Relaxed surfaces of PCu2AsS2 (P31)

Miller indices refer to the conventional cell with roughly a = 6.4 Å, c = 9.1 Å. A slab's termination, or an adsorbate's site, needn't be the most stable one. Unless it was free, the lattice is the bulk crystal's, which may come from another functional.

A (10-10) slab (6 As, 12 Cu, 6 P and 12 S atoms), relaxed in r2SCAN with the first 12 atoms held:
36
Lattice="6.4394 0 0 0 9.0912 0 0 0 23.6822" pbc="T T F"
S 5.29 5.409 10.741
S 3.179 2.357 10.833
Cu 5.32 3.108 10.807
Cu 3.136 0.072 10.96
Cu 1.021 6.138 10.976
S 0.979 8.44 11.036
Cu 4.277 6.133 12.647
As 0.042 2.317 12.712
S 4.365 8.418 12.748
Cu 2.246 3.103 12.792
S 2.114 5.388 12.817
P 6.371 9.053 12.754
As 3.188 2.248 7.058
S 1.13 8.534 7.066
P 3.192 8.999 7.067
S 5.241 5.432 7.249
Cu 0.774 6.438 7.532
Cu 5.182 3.227 7.744
P 2.221 2.966 9.036
As 2.104 5.323 9.039
P 4.302 6.054 8.976
As 4.251 8.421 9.048
Cu 0.086 9.082 8.984
S 0.208 2.309 9.09
S 3.411 2.283 14.598
As 5.335 5.314 14.587
P 1.131 6.006 14.577
P 5.414 2.939 14.696
As 1.113 8.375 14.689
Cu 3.429 9.009 14.809
Cu 1.83 3.234 15.837
Cu 4.151 6.598 16.129
Cu 5.786 8.945 16.08
S 2.112 5.429 16.287
S 6.351 2.204 16.375
S 3.875 8.56 16.983

A (10-10) slab (12 As, 24 Cu, 12 P and 24 S atoms), relaxed in r2SCAN with the first 36 atoms held:
72
Lattice="11.1407 0 0 3.6968 10.5095 0 0 0 25.369" pbc="T T F"
S 2.04 1.236 10.732
As 5.572 1.385 10.705
P 3.693 5.206 10.662
Cu 7.539 5.22 10.725
S 9.459 6.491 10.732
As 12.991 6.64 10.705
Cu 3.817 10.475 10.725
P 11.112 10.46 10.662
As 9.326 1.328 10.778
P 11.121 5.204 10.78
As 5.604 6.583 10.778
P 7.399 10.458 10.78
S 3.75 4.064 12.428
S 11.169 9.319 12.428
Cu 1.889 2.71 12.494
S 11.18 4.023 12.52
Cu 9.308 7.964 12.494
S 7.458 9.277 12.52
Cu 9.29 2.738 12.647
Cu 5.568 7.992 12.647
Cu 5.599 2.715 12.663
S 7.453 4.08 12.722
Cu 13.018 7.969 12.663
S 3.731 9.334 12.722
Cu 7.477 0.054 14.333
Cu 3.755 5.309 14.333
P 11.07 0.034 14.441
As 1.915 1.305 14.399
S 9.392 1.303 14.434
P 7.348 5.288 14.441
S 5.67 6.558 14.434
As 9.334 6.56 14.399
S 5.619 1.389 14.504
Cu 11.249 5.216 14.479
S 13.037 6.643 14.504
Cu 7.527 10.47 14.479
S 9.529 1.827 6.991
Cu 8.284 0.209 7.645
Cu 10.847 0.305 7.778
S 7.63 4.052 8.725
P 5.603 7.708 8.719
As 11.18 4.077 8.772
As 7.327 9.268 8.755
P 9.25 2.782 8.906
S 3.786 4.133 8.887
S 3.929 9.087 8.906
S 11.123 9.212 8.874
Cu 13.084 8.226 9.07
Cu 5.733 3.071 9.176
Cu 1.951 2.925 9.35
Cu 9.222 8.103 9.293
Cu 5.741 8.171 15.894
P 5.565 2.634 16.21
As 11.149 9.223 16.235
P 1.837 2.589 16.335
S 11.266 3.82 16.288
P 12.996 7.785 16.289
As 3.718 4.041 16.398
As 7.393 4.081 16.445
P 9.31 7.757 16.423
S 7.648 9.114 16.405
As 3.732 9.234 16.378
Cu 9.261 2.517 16.455
Cu 11.267 5.67 17.517
Cu 3.732 0.479 17.597
Cu 10.644 0.531 17.737
Cu 7.798 0.46 17.76
S 5.704 1.499 17.943
S 13.231 6.678 17.933
S 1.743 1.388 18.028
S 9.318 6.61 18.06
S 9.205 1.852 18.614

A (0001) slab (6 As, 12 Cu, 6 P and 12 S atoms), relaxed in r2SCAN with the first 12 atoms held:
36
Lattice="6.4394 0 0 -3.2197 5.5767 0 0 0 30.0829" pbc="T T F"
As 0.042 1.28 13.131
S 3.179 3.158 13.171
S 0.17 4.946 13.193
P 2.182 4.899 13.806
Cu 2.246 1.2 13.917
Cu -1.119 3.184 13.922
S 2.114 1.174 16.201
S -1.149 3.251 16.223
As 2.09 4.973 16.161
P -2.114 5.017 16.836
Cu 4.277 1.345 16.947
Cu 1.021 3.015 16.952
S 2.026 1.167 7.06
S -1.236 3.368 7.102
As 2.065 5.031 7.051
Cu 4.212 1.415 7.799
Cu 1.019 3.079 7.794
P -2.199 5.068 7.808
S 4.39 1.239 10.103
S 0.991 2.97 10.127
As -2.093 4.917 10.142
P -0.037 1.243 10.772
Cu 3.15 3.026 10.877
Cu 0.145 4.97 10.913
S 4.361 1.25 19.229
S 0.985 2.974 19.246
As -2.133 4.902 19.191
P -0.067 1.244 19.855
Cu 3.129 3.039 20.042
Cu 0.088 4.949 20.043
As 0.05 1.289 22.196
S 3.226 3.328 22.322
S 0.239 5.055 22.335
Cu 2.334 1.337 22.461
Cu -1.047 3.296 22.492
P 2.218 5.034 23.173

A (2-1-11) slab (12 As, 24 Cu, 12 P and 24 S atoms), relaxed in r2SCAN with the first 25 atoms held:
72
Lattice="11.1533 0 0 5.5767 9.6445 0 0 0 26.1803" pbc="T T F"
P 12.391 3.55 12.108
Cu 8.609 3.66 12.13
P 10.594 0.301 12.204
Cu 3.015 0.439 12.162
Cu 6.922 0.422 12.195
P 10.475 6.73 12.206
Cu 14.338 6.867 12.168
Cu 4.953 3.604 12.303
Cu 6.776 6.813 12.303
S 2.956 2.623 12.89
S 8.735 5.799 12.934
S 6.751 9.011 12.942
As 10.55 8.981 12.906
S 14.404 9.046 12.908
S 6.821 2.546 13.04
As 10.477 2.528 12.972
As 12.433 5.734 12.999
S 4.946 5.749 13.14
P 6.814 2.475 15.143
Cu 3.032 2.585 15.165
P 4.899 5.655 15.241
Cu 8.761 5.792 15.203
P 10.594 8.871 15.238
Cu 6.922 8.992 15.23
Cu 14.169 9.009 15.197
S 4.788 8.008 7.068
P 6.771 4.592 8.772
P 5.048 1.424 8.884
P 4.917 7.796 8.985
Cu 8.567 1.53 9.647
Cu 3.143 4.7 9.613
Cu 8.623 7.925 9.595
Cu 1.423 1.42 9.668
S 3.35 0.462 9.827
S 8.48 3.715 9.811
Cu 10.436 4.642 9.799
Cu 12.431 7.933 9.791
As 10.547 0.357 9.864
S 6.692 0.461 9.892
As 5.068 3.522 9.949
As 6.724 6.664 9.935
S 14.33 6.869 9.879
S 12.395 3.623 9.963
S 10.525 6.839 10.084
Cu 10.505 2.516 15.35
Cu 12.354 5.732 15.349
As 4.973 7.91 15.945
As 4.885 1.448 15.981
S 1.242 1.483 16.045
S 8.509 1.555 15.967
S 3.161 4.71 15.964
As 6.842 4.658 16.02
S 12.319 7.921 16.016
S 8.834 7.981 15.963
S 10.527 4.657 16.124
Cu 13.896 5.138 18.086
Cu 5.119 0.922 18.248
P 1.292 1.494 18.168
Cu 7.261 5.042 18.249
Cu 8.56 1.57 18.328
P 10.565 4.713 18.256
P 5.031 7.876 18.267
Cu 8.699 7.962 18.323
Cu 12.528 8.133 18.34
S 2.993 0.594 18.984
As 10.563 0.439 19.128
S 8.885 3.782 19.079
As 10.621 6.855 19.124
S 6.753 7.006 19.095
S 14.493 7.014 19.116
As 12.424 3.658 19.173
S 6.904 0.467 19.36

A (2-1-11) slab (12 As, 24 Cu, 12 P and 24 S atoms), relaxed in r2SCAN with the first 25 atoms held:
72
Lattice="11.1533 0 0 5.5767 9.6445 0 0 0 26.1803" pbc="T T F"
P 12.391 3.55 12.108
Cu 8.609 3.66 12.13
P 10.594 0.301 12.204
Cu 3.015 0.439 12.162
Cu 6.922 0.422 12.195
P 10.475 6.73 12.206
Cu 14.338 6.867 12.168
Cu 4.953 3.604 12.303
Cu 6.776 6.813 12.303
S 2.956 2.623 12.89
S 8.735 5.799 12.934
S 6.751 9.011 12.942
As 10.55 8.981 12.906
S 14.404 9.046 12.908
S 6.821 2.546 13.04
As 10.477 2.528 12.972
As 12.433 5.734 12.999
S 4.946 5.749 13.14
P 6.814 2.475 15.143
Cu 3.032 2.585 15.165
P 4.899 5.655 15.241
Cu 8.761 5.792 15.203
P 10.594 8.871 15.238
Cu 6.922 8.992 15.23
Cu 14.169 9.009 15.197
S 4.793 8.014 7.075
P 6.775 4.595 8.791
P 5.054 1.422 8.891
P 4.911 7.799 8.992
Cu 8.562 1.53 9.649
Cu 3.152 4.696 9.614
Cu 8.623 7.928 9.598
Cu 1.42 1.414 9.671
S 3.352 0.464 9.826
S 8.487 3.715 9.813
Cu 10.446 4.637 9.805
Cu 12.431 7.928 9.798
As 10.543 0.358 9.866
S 6.692 0.452 9.894
As 6.724 6.67 9.938
S 14.326 6.862 9.879
As 5.072 3.516 9.951
S 12.403 3.62 9.97
S 10.522 6.837 10.091
Cu 10.512 2.522 15.347
Cu 12.354 5.725 15.347
As 4.974 7.909 15.946
As 4.882 1.449 15.981
S 1.246 1.481 16.045
S 8.524 1.55 15.952
S 3.161 4.709 15.97
As 6.844 4.659 16.02
S 12.324 7.917 15.998
S 8.831 7.98 15.964
S 10.526 4.661 16.13
Cu 13.892 5.157 18.092
P 1.27 1.496 18.171
Cu 7.271 5.04 18.246
Cu 5 0.932 18.265
Cu 8.631 1.58 18.276
P 10.558 4.719 18.267
P 5.04 7.88 18.27
Cu 8.697 7.953 18.317
Cu 12.538 8.113 18.31
S 2.948 0.581 19.004
As 10.57 0.437 19.122
S 8.885 3.772 19.073
As 10.63 6.863 19.122
S 6.753 6.993 19.092
S 14.497 7.029 19.122
S 6.886 0.513 19.172
As 12.423 3.663 19.166

A (2-1-14) slab (18 As, 36 Cu, 18 P and 36 S atoms), relaxed in r2SCAN with the first 36 atoms held:
108
Lattice="11.1533 0 0 0 15.7643 0 0 0 23.6798" pbc="T T F"
P 4.899 3.438 10.843
P 5.017 8.695 10.842
P 1.238 14.033 10.784
As 6.857 2.167 10.915
S 3.158 2.257 10.9
Cu 8.761 3.571 10.892
S 6.751 7.505 10.905
As 10.55 7.502 10.858
S 3.251 7.554 10.898
Cu 1.345 8.798 10.905
Cu 8.592 8.831 10.888
As 10.477 12.699 10.899
S 2.956 12.824 10.887
Cu 8.609 14.109 10.865
S 10.523 2.098 11.039
Cu 1.2 3.45 10.971
S 6.821 12.675 10.965
Cu 4.953 13.964 10.974
P 6.814 11.402 12.64
P 10.475 0.808 12.7
Cu 3.184 0.941 12.748
As 4.973 4.872 12.715
P 10.594 6.065 12.699
Cu 3.015 6.201 12.745
S 8.533 10.193 12.744
Cu 3.032 11.479 12.722
Cu 6.776 0.82 12.828
S 1.174 4.875 12.762
S 8.828 4.923 12.754
Cu 6.922 6.168 12.762
S 1.244 10.044 12.822
As 4.9 10.069 12.756
Cu 10.53 11.333 12.831
As 1.28 15.301 12.772
S 8.735 15.391 12.757
S 4.946 15.232 12.896
As 6.957 7.447 6.502
As 10.268 2.082 6.605
S 3.514 12.793 6.979
P 5.193 14.101 6.975
S 2.669 2.108 7.099
S 3.365 7.386 7.109
S 6.768 12.705 7.13
As 10.654 12.817 7.191
S 6.677 2.093 7.277
S 10.635 7.274 7.346
P 5.232 8.145 7.647
Cu 1.615 13.654 7.635
P 0.83 2.896 7.658
Cu 8.621 3.25 7.746
Cu 8.696 8.454 7.679
Cu 8.619 13.725 7.734
Cu 4.604 2.886 7.817
Cu 1.465 8.245 7.923
Cu 6.812 6.677 8.775
P 6.77 0.888 8.941
Cu 10.52 1.249 8.856
P 10.673 11.391 8.939
Cu 3.105 11.56 8.852
Cu 3.127 0.91 9.007
As 1.202 4.725 9.041
S 8.572 5.043 9.02
P 10.443 6.058 8.987
Cu 3.134 6.154 9.008
As 5.024 10.076 8.977
S 1.282 10.188 9.048
S 8.877 10.223 9.018
Cu 6.94 11.446 9.007
As 4.966 15.223 9.037
S 8.619 15.552 9.007
S 1.254 15.304 9.106
S 4.908 4.685 9.181
P 1.236 8.792 14.531
As 10.574 2.239 14.569
S 3.203 2.328 14.592
S 6.778 2.273 14.609
P 5.004 3.47 14.6
Cu 8.619 3.602 14.638
S 6.787 7.413 14.641
As 10.456 7.445 14.606
S 3.006 7.606 14.6
Cu 8.561 8.852 14.614
S 3.115 12.802 14.598
As 6.875 12.755 14.645
S 10.539 12.612 14.691
P 4.878 14.053 14.674
Cu 8.84 14.1 14.678
Cu 1.302 3.706 14.794
Cu 5.013 8.853 14.84
Cu 1.167 13.997 14.762
Cu 2.746 5.82 15.924
Cu 6.912 0.496 15.978
Cu 2.941 0.616 15.968
Cu 3.128 11.121 16.013
Cu 10.758 5.672 16.103
Cu 6.904 10.969 16.133
S 8.565 4.959 16.443
P 6.866 6.222 16.436
P 10.553 0.914 16.479
As 4.94 4.801 16.499
As 1.175 9.937 16.548
S 8.886 10.111 16.479
P 10.523 11.444 16.484
S 8.881 15.404 16.525
S 4.977 10.193 16.591
As 4.922 15.229 16.563
S 1.06 15.379 16.561
S 1.268 4.524 16.874

A (2-1-14) slab (18 As, 36 Cu, 18 P and 36 S atoms), relaxed in r2SCAN with the first 36 atoms held:
108
Lattice="11.1533 0 0 0 15.7643 0 0 0 23.6798" pbc="T T F"
P 4.899 3.438 10.843
P 5.017 8.695 10.842
P 1.238 14.033 10.784
As 6.857 2.167 10.915
S 3.158 2.257 10.9
Cu 8.761 3.571 10.892
S 6.751 7.505 10.905
As 10.55 7.502 10.858
S 3.251 7.554 10.898
Cu 1.345 8.798 10.905
Cu 8.592 8.831 10.888
As 10.477 12.699 10.899
S 2.956 12.824 10.887
Cu 8.609 14.109 10.865
S 10.523 2.098 11.039
Cu 1.2 3.45 10.971
S 6.821 12.675 10.965
Cu 4.953 13.964 10.974
P 6.814 11.402 12.64
P 10.475 0.808 12.7
Cu 3.184 0.941 12.748
As 4.973 4.872 12.715
P 10.594 6.065 12.699
Cu 3.015 6.201 12.745
S 8.533 10.193 12.744
Cu 3.032 11.479 12.722
Cu 6.776 0.82 12.828
S 1.174 4.875 12.762
S 8.828 4.923 12.754
Cu 6.922 6.168 12.762
S 1.244 10.044 12.822
As 4.9 10.069 12.756
Cu 10.53 11.333 12.831
As 1.28 15.301 12.772
S 8.735 15.391 12.757
S 4.946 15.232 12.896
As 6.947 7.438 6.508
As 10.269 2.074 6.606
S 3.497 12.794 7
P 5.173 14.094 6.981
S 2.673 2.101 7.095
S 3.353 7.39 7.106
S 6.754 12.705 7.113
As 10.628 12.797 7.182
S 6.679 2.09 7.272
S 10.625 7.275 7.354
P 5.221 8.144 7.648
Cu 1.579 13.632 7.63
P 0.833 2.885 7.659
Cu 8.622 3.245 7.746
Cu 8.683 8.45 7.684
Cu 8.596 13.726 7.742
Cu 4.606 2.881 7.816
Cu 1.455 8.244 7.928
Cu 6.8 6.669 8.779
P 6.777 0.889 8.94
Cu 10.529 1.243 8.856
P 10.656 11.39 8.935
Cu 3.095 11.547 8.863
Cu 3.131 0.911 9.01
As 1.203 4.721 9.036
S 8.57 5.037 9.021
P 10.441 6.049 8.989
Cu 3.135 6.154 9.005
As 5.022 10.077 8.977
S 8.86 10.218 9.026
Cu 6.935 11.457 9
As 4.97 15.226 9.039
S 8.624 15.553 9.008
S 1.27 10.186 9.052
S 1.264 15.302 9.107
S 4.909 4.683 9.177
S 6.785 2.248 14.598
As 10.578 2.238 14.581
S 3.192 2.336 14.614
P 5.02 3.456 14.602
Cu 8.615 3.592 14.643
S 6.759 7.415 14.643
As 10.429 7.48 14.585
S 3.034 7.629 14.587
P 1.25 8.8 14.554
Cu 8.519 8.876 14.626
As 6.881 12.743 14.635
S 3.109 12.807 14.604
S 10.546 12.608 14.695
P 4.882 14.031 14.662
Cu 8.837 14.103 14.678
Cu 1.305 3.716 14.786
Cu 5.011 8.893 14.847
Cu 1.161 14.003 14.765
Cu 3.016 5.854 15.899
Cu 6.96 0.486 15.97
Cu 2.982 0.59 15.966
Cu 3.16 11.113 16.01
Cu 10.39 5.73 16.136
Cu 6.949 10.96 16.139
P 10.567 0.917 16.489
As 4.976 4.757 16.513
S 8.4 4.926 16.473
P 6.77 6.263 16.463
S 8.919 10.1 16.504
P 10.547 11.447 16.494
As 4.955 15.24 16.535
S 8.908 15.389 16.545
S 1.17 4.99 16.592
As 1.199 9.954 16.555
S 5.01 10.227 16.61
S 1.082 15.398 16.554
